Relaxed surfaces of AcTmSc2O6 (Pmc21)

Miller indices refer to the conventional cell with roughly a = 8.1 Å, b = 5.6 Å, c = 5.8 Å. A slab's termination, or an adsorbate's site, needn't be the most stable one. Unless it was free, the lattice is the bulk crystal's, which may come from another functional.

A (010) slab (4 Ac, 24 O, 8 Sc and 4 Tm atoms), relaxed in r2SCAN:
40
Lattice="5.7652 0 0 0 8.0807 0 0 0 26.2149" pbc="T T F"
O 4.978 2.201 8.14
O 4.978 5.879 8.14
O 2.406 4.04 8.174
Ac 0.161 0 8.721
Tm 0.347 4.04 8.789
Sc 3.145 2.245 8.927
Sc 3.145 5.836 8.927
O 2.805 0 8.967
O 1.256 2.534 10.157
O 1.256 5.546 10.157
O 3.892 2.573 10.727
O 3.892 5.508 10.727
O 5.563 0 11.026
Tm 2.47 4.04 11.639
Ac 2.988 0 11.676
Sc 5.691 2.106 11.738
Sc 5.691 5.975 11.738
O 0.295 4.04 12.469
O 1.57 1.552 12.909
O 1.57 6.528 12.909
O 4.453 1.552 13.306
O 4.453 6.528 13.306
O 3.178 4.04 13.746
Ac 0.105 0 14.539
Sc 2.809 2.106 14.477
Sc 2.809 5.975 14.477
Tm 5.353 4.04 14.576
O 2.681 0 15.189
O 1.009 2.573 15.488
O 1.009 5.508 15.488
O 4.139 2.534 16.058
O 4.139 5.546 16.058
O 5.688 0 17.248
Sc 0.262 2.245 17.288
Sc 0.262 5.836 17.288
Tm 3.23 4.04 17.426
Ac 3.044 0 17.494
O 5.288 4.04 18.041
O 2.095 2.201 18.075
O 2.095 5.879 18.075

A (010) slab (4 Ac, 24 O, 8 Sc and 4 Tm atoms), relaxed in r2SCAN:
40
Lattice="5.7652 0 0 0 8.0807 0 0 0 26.2959" pbc="T T F"
O 3.827 2.352 8.148
O 3.827 5.729 8.148
Ac 2.976 0 8.499
O 0.636 4.04 8.731
O 5.459 0 8.779
Sc 5.623 2.135 9.021
Tm 2.768 4.04 8.971
Sc 5.623 5.946 9.021
O 1.771 1.604 9.992
O 1.771 6.476 9.992
O 4.866 2.092 10.843
O 4.866 5.989 10.843
O 3.112 4.04 11.101
Ac 0.27 0 11.591
Sc 2.894 2.072 11.67
Sc 2.894 6.008 11.67
Tm 5.307 4.04 12.094
O 2.937 0 12.17
O 1.194 2.62 12.856
O 1.194 5.461 12.856
O 4.077 2.62 13.44
O 4.077 5.461 13.44
O 0.055 0 14.126
Tm 2.424 4.04 14.202
Sc 0.011 2.072 14.626
Sc 0.011 6.008 14.626
Ac 3.153 0 14.705
O 0.229 4.04 15.195
O 1.984 2.092 15.452
O 1.984 5.989 15.452
O 4.653 1.604 16.304
O 4.653 6.476 16.304
Sc 2.741 2.135 17.275
Tm 5.651 4.04 17.325
Sc 2.741 5.946 17.275
O 2.576 0 17.517
O 3.519 4.04 17.565
Ac 0.093 0 17.797
O 0.945 2.352 18.148
O 0.945 5.729 18.148

A (001) slab (4 Ac, 24 O, 8 Sc and 4 Tm atoms), relaxed in r2SCAN with the first 16 atoms held:
40
Lattice="5.5479 0 0 0 8.0807 0 0 0 26.6781" pbc="T T F"
Tm 1.317 4.04 11.525
O 4.555 0 11.79
Sc 4.131 2.15 11.878
Sc 4.131 5.931 11.878
Ac 1.452 0 12.14
O 3.403 4.04 12.248
O 0.3 2.624 13.013
O 0.3 5.457 13.013
O 3.114 1.748 13.665
O 3.114 6.333 13.665
Tm 4.23 4.04 14.408
O 0.993 0 14.673
Sc 1.417 2.15 14.76
Sc 1.417 5.931 14.76
Ac 4.096 0 15.023
O 2.145 4.04 15.13
O 3.283 2.101 8.079
O 3.283 5.98 8.079
O 1.01 0 8.869
Tm 3.942 4.04 8.907
Sc 1.508 2.029 9.045
Sc 1.508 6.052 9.045
Ac 4.116 0 9.137
O 1.875 4.04 9.34
O 5.265 2.57 10.106
O 5.265 5.511 10.106
O 2.441 1.765 10.754
O 2.441 6.316 10.754
O 5.195 2.595 15.762
O 5.195 5.485 15.762
O 2.524 1.645 16.508
O 2.524 6.436 16.508
Tm 1.471 4.04 17.387
Sc 4.323 2.225 17.545
Sc 4.323 5.855 17.545
O 4.546 0 17.629
Ac 1.412 0 18.011
O 3.5 4.04 17.983
O 0.547 2.361 18.407
O 0.547 5.72 18.407

A (211) slab (8 Ac, 48 O, 16 Sc and 8 Tm atoms), relaxed in r2SCAN with the first 32 atoms held:
80
Lattice="8.001 0 0 -0.3073 11.3675 0 0 0 26.813" pbc="T T F"
O 5.175 0.669 11.275
Tm 4.751 9.53 11.795
Sc 3.166 0.69 11.928
Sc 7.208 0.72 11.897
Tm 0.654 9.46 11.866
Ac 5.344 3.544 12.1
Sc 3.054 6.589 12.08
Sc 7.013 6.558 12.11
O 1.02 7.212 12.124
Ac 1.254 3.478 12.167
O 5.047 5.946 12.158
O 1.2 0.649 12.54
O 6.528 10.327 13.003
O 3.397 2.476 13.18
O 7.596 4.886 13.23
O 3.825 8.121 13.219
O 6.851 2.076 13.583
O 3.442 10.956 13.612
O 2.682 5.502 13.852
O 6.775 7.353 13.995
O 1.02 9.225 14.116
Tm 0.904 6.718 14.636
Tm 4.808 6.648 14.708
Sc 3.054 9.276 14.739
Sc 7.013 9.246 14.77
Ac 1.498 0.732 14.942
Sc 7.208 3.777 14.921
Ac 5.408 0.667 15.008
O 1.2 3.135 14.999
Sc 3.166 3.747 14.952
O 5.175 4.4 14.966
O 5.047 9.205 15.382
O 3.048 5.456 8.129
O 6.814 7.528 8.252
O 2.94 0.018 8.418
O 6.9 1.342 8.393
O 1.047 3.207 8.582
Tm 4.929 0.836 9.147
Tm 1.104 0.999 9.118
Sc 7.084 3.225 9.086
Sc 2.945 3.728 9.12
Ac 1.048 6.483 9.142
Ac 5.061 6.286 9.241
O 4.992 3.303 9.276
O 0.973 8.869 9.325
Sc 6.893 9.242 9.251
Sc 2.849 9.563 9.302
O 4.94 9.996 9.386
O 7.185 5.207 10.219
O 2.692 1.936 10.334
O 3.425 7.713 10.271
O 7.695 10.923 10.364
O 2.704 4.89 10.786
O 7.465 2.442 10.851
O 6.585 8.328 11.032
O 2.635 10.177 11.163
O 2.701 7.46 15.768
O 3.698 2.068 16.011
O 0.025 5.314 15.976
O 7.258 11.036 15.982
O 2.601 10.557 16.397
O 7.514 8.174 16.536
O 6.862 2.582 16.563
O 2.886 4.585 16.878
O 5.164 6.351 17.068
Tm 0.894 3.687 17.381
Tm 5.209 3.92 17.417
Sc 7.294 6.312 17.539
O 5.309 0.3 17.614
Sc 3.034 6.546 17.567
O 1.296 1.562 17.733
Sc 7.358 0.716 17.769
Sc 3.468 1.267 17.819
Ac 5.32 9.258 17.798
Ac 1.24 9.221 17.95
O 1.128 6.683 18.229
O 7.103 4.518 18.366
O 3.385 8.251 18.61
O 4.158 2.745 18.737
O 7.31 10.437 18.792
